Relaxed structures from a DFT study of a single Ir adatom on two layers of pseudomorphic Cu on Ir(111)

They can include metastable forms and reference structures, such as a clean host or a free molecule. Learned potentials proposed many of the starting structures, and made any amorphous part.

A clean slab (Cu32Ir48), relaxed in r2SCAN+rVV10 with the first 32 atoms held:
80
Lattice="10.8442 0 0 5.4221 9.3913 0 0 0 24.4" pbc="T T F"
Ir 1.355 0.783 2
Ir 4.067 0.783 2
Ir 6.778 0.783 2
Ir 9.489 0.783 2
Ir 2.711 3.13 2
Ir 5.422 3.13 2
Ir 8.133 3.13 2
Ir 10.844 3.13 2
Ir 4.067 5.478 2
Ir 6.778 5.478 2
Ir 9.489 5.478 2
Ir 12.2 5.478 2
Ir 5.422 7.826 2
Ir 8.133 7.826 2
Ir 10.844 7.826 2
Ir 13.555 7.826 2
Ir 2.711 1.565 4.214
Ir 5.422 1.565 4.214
Ir 8.133 1.565 4.214
Ir 10.844 1.565 4.214
Ir 4.067 3.913 4.214
Ir 6.778 3.913 4.214
Ir 9.489 3.913 4.214
Ir 12.2 3.913 4.214
Ir 5.422 6.261 4.214
Ir 8.133 6.261 4.214
Ir 10.844 6.261 4.214
Ir 13.555 6.261 4.214
Ir 6.778 8.609 4.214
Ir 9.489 8.609 4.214
Ir 12.2 8.609 4.214
Ir 14.911 8.609 4.214
Ir 0 0 6.378
Ir 2.711 0 6.378
Ir 5.422 0 6.378
Ir 8.133 0 6.378
Ir 1.355 2.348 6.378
Ir 4.067 2.348 6.378
Ir 6.778 2.348 6.378
Ir 9.489 2.348 6.378
Ir 2.711 4.696 6.378
Ir 5.422 4.696 6.378
Ir 8.133 4.696 6.378
Ir 10.844 4.696 6.378
Ir 4.067 7.043 6.378
Ir 6.778 7.043 6.378
Ir 9.489 7.043 6.378
Ir 12.2 7.043 6.378
Cu 1.355 0.783 8.483
Cu 4.067 0.783 8.483
Cu 6.778 0.783 8.483
Cu 9.489 0.783 8.483
Cu 2.711 3.13 8.483
Cu 5.422 3.13 8.483
Cu 8.133 3.13 8.483
Cu 10.844 3.13 8.483
Cu 4.067 5.478 8.483
Cu 6.778 5.478 8.483
Cu 9.489 5.478 8.483
Cu 12.2 5.478 8.483
Cu 5.422 7.826 8.483
Cu 8.133 7.826 8.483
Cu 10.844 7.826 8.483
Cu 13.555 7.826 8.483
Cu 2.711 1.565 10.377
Cu 5.422 1.565 10.377
Cu 8.133 1.565 10.377
Cu 10.844 1.565 10.377
Cu 4.067 3.913 10.377
Cu 6.778 3.913 10.377
Cu 9.489 3.913 10.377
Cu 12.2 3.913 10.377
Cu 5.422 6.261 10.377
Cu 8.133 6.261 10.377
Cu 10.844 6.261 10.377
Cu 13.555 6.261 10.377
Cu 6.778 8.609 10.377
Cu 9.489 8.609 10.377
Cu 12.2 8.609 10.377
Cu 14.911 8.609 10.377

A clean slab (Cu32Ir48), relaxed in PBEsol with the first 32 atoms held:
80
Lattice="10.834 0 0 5.417 9.3825 0 0 0 24.3771" pbc="T T F"
Ir 1.354 0.782 1.998
Ir 4.063 0.782 1.998
Ir 6.771 0.782 1.998
Ir 9.48 0.782 1.998
Ir 2.708 3.127 1.998
Ir 5.417 3.127 1.998
Ir 8.126 3.127 1.998
Ir 10.834 3.127 1.998
Ir 4.063 5.473 1.998
Ir 6.771 5.473 1.998
Ir 9.48 5.473 1.998
Ir 12.188 5.473 1.998
Ir 5.417 7.819 1.998
Ir 8.126 7.819 1.998
Ir 10.834 7.819 1.998
Ir 13.543 7.819 1.998
Ir 2.708 1.564 4.21
Ir 5.417 1.564 4.21
Ir 8.126 1.564 4.21
Ir 10.834 1.564 4.21
Ir 4.063 3.909 4.21
Ir 6.771 3.909 4.21
Ir 9.48 3.909 4.21
Ir 12.188 3.909 4.21
Ir 5.417 6.255 4.21
Ir 8.126 6.255 4.21
Ir 10.834 6.255 4.21
Ir 13.543 6.255 4.21
Ir 6.771 8.601 4.21
Ir 9.48 8.601 4.21
Ir 12.188 8.601 4.21
Ir 14.897 8.601 4.21
Ir 0 0 6.371
Ir 2.708 0 6.371
Ir 5.417 0 6.371
Ir 8.125 0 6.371
Ir 1.354 2.346 6.371
Ir 4.063 2.346 6.371
Ir 6.771 2.346 6.371
Ir 9.48 2.346 6.371
Ir 2.709 4.691 6.371
Ir 5.417 4.691 6.371
Ir 8.126 4.691 6.371
Ir 10.834 4.691 6.371
Ir 4.063 7.037 6.371
Ir 6.771 7.037 6.371
Ir 9.48 7.037 6.371
Ir 12.188 7.037 6.371
Cu 1.354 0.782 8.475
Cu 4.063 0.782 8.475
Cu 6.771 0.782 8.475
Cu 9.48 0.782 8.475
Cu 2.708 3.127 8.475
Cu 5.417 3.127 8.475
Cu 8.126 3.127 8.475
Cu 10.834 3.127 8.475
Cu 4.063 5.473 8.475
Cu 6.771 5.473 8.475
Cu 9.48 5.473 8.475
Cu 12.188 5.473 8.475
Cu 5.417 7.819 8.475
Cu 8.126 7.819 8.475
Cu 10.834 7.819 8.475
Cu 13.543 7.819 8.475
Cu 2.708 1.564 10.372
Cu 5.417 1.564 10.372
Cu 8.126 1.564 10.372
Cu 10.834 1.564 10.372
Cu 4.063 3.909 10.372
Cu 6.771 3.909 10.372
Cu 9.48 3.909 10.372
Cu 12.188 3.909 10.372
Cu 5.417 6.255 10.372
Cu 8.126 6.255 10.372
Cu 10.834 6.255 10.372
Cu 13.543 6.255 10.372
Cu 6.771 8.601 10.372
Cu 9.48 8.601 10.372
Cu 12.188 8.601 10.372
Cu 14.897 8.601 10.372

A clean slab (Cu32Ir48), relaxed in RPBE with the first 32 atoms held:
80
Lattice="10.9924 0 0 5.4962 9.5197 0 0 0 24.7336" pbc="T T F"
Ir 1.374 0.793 2.027
Ir 4.122 0.793 2.027
Ir 6.87 0.793 2.027
Ir 9.618 0.793 2.027
Ir 2.748 3.173 2.027
Ir 5.496 3.173 2.027
Ir 8.244 3.173 2.027
Ir 10.992 3.173 2.027
Ir 4.122 5.553 2.027
Ir 6.87 5.553 2.027
Ir 9.618 5.553 2.027
Ir 12.366 5.553 2.027
Ir 5.496 7.933 2.027
Ir 8.244 7.933 2.027
Ir 10.992 7.933 2.027
Ir 13.741 7.933 2.027
Ir 2.748 1.587 4.271
Ir 5.496 1.587 4.271
Ir 8.244 1.587 4.271
Ir 10.992 1.587 4.271
Ir 4.122 3.967 4.271
Ir 6.87 3.967 4.271
Ir 9.618 3.967 4.271
Ir 12.367 3.967 4.271
Ir 5.496 6.346 4.271
Ir 8.244 6.346 4.271
Ir 10.992 6.346 4.271
Ir 13.741 6.346 4.271
Ir 6.87 8.726 4.271
Ir 9.618 8.726 4.271
Ir 12.366 8.726 4.271
Ir 15.115 8.726 4.271
Ir 0 0 6.46
Ir 2.748 0 6.46
Ir 5.496 0 6.46
Ir 8.244 0 6.46
Ir 1.374 2.38 6.46
Ir 4.122 2.38 6.46
Ir 6.87 2.38 6.46
Ir 9.618 2.38 6.46
Ir 2.748 4.76 6.46
Ir 5.496 4.76 6.46
Ir 8.244 4.76 6.46
Ir 10.992 4.76 6.46
Ir 4.122 7.14 6.46
Ir 6.87 7.14 6.46
Ir 9.618 7.14 6.46
Ir 12.367 7.14 6.46
Cu 1.374 0.793 8.621
Cu 4.122 0.793 8.621
Cu 6.87 0.793 8.621
Cu 9.618 0.793 8.621
Cu 2.748 3.173 8.621
Cu 5.496 3.173 8.621
Cu 8.244 3.173 8.621
Cu 10.992 3.173 8.621
Cu 4.122 5.553 8.621
Cu 6.87 5.553 8.621
Cu 9.618 5.553 8.621
Cu 12.366 5.553 8.621
Cu 5.496 7.933 8.621
Cu 8.244 7.933 8.621
Cu 10.992 7.933 8.621
Cu 13.741 7.933 8.621
Cu 2.748 1.587 10.609
Cu 5.496 1.587 10.609
Cu 8.244 1.587 10.609
Cu 10.992 1.587 10.609
Cu 4.122 3.967 10.609
Cu 6.87 3.967 10.609
Cu 9.618 3.967 10.609
Cu 12.367 3.967 10.609
Cu 5.496 6.346 10.609
Cu 8.244 6.346 10.609
Cu 10.992 6.346 10.609
Cu 13.741 6.346 10.609
Cu 6.87 8.726 10.609
Cu 9.618 8.726 10.609
Cu 12.366 8.726 10.609
Cu 15.115 8.726 10.609
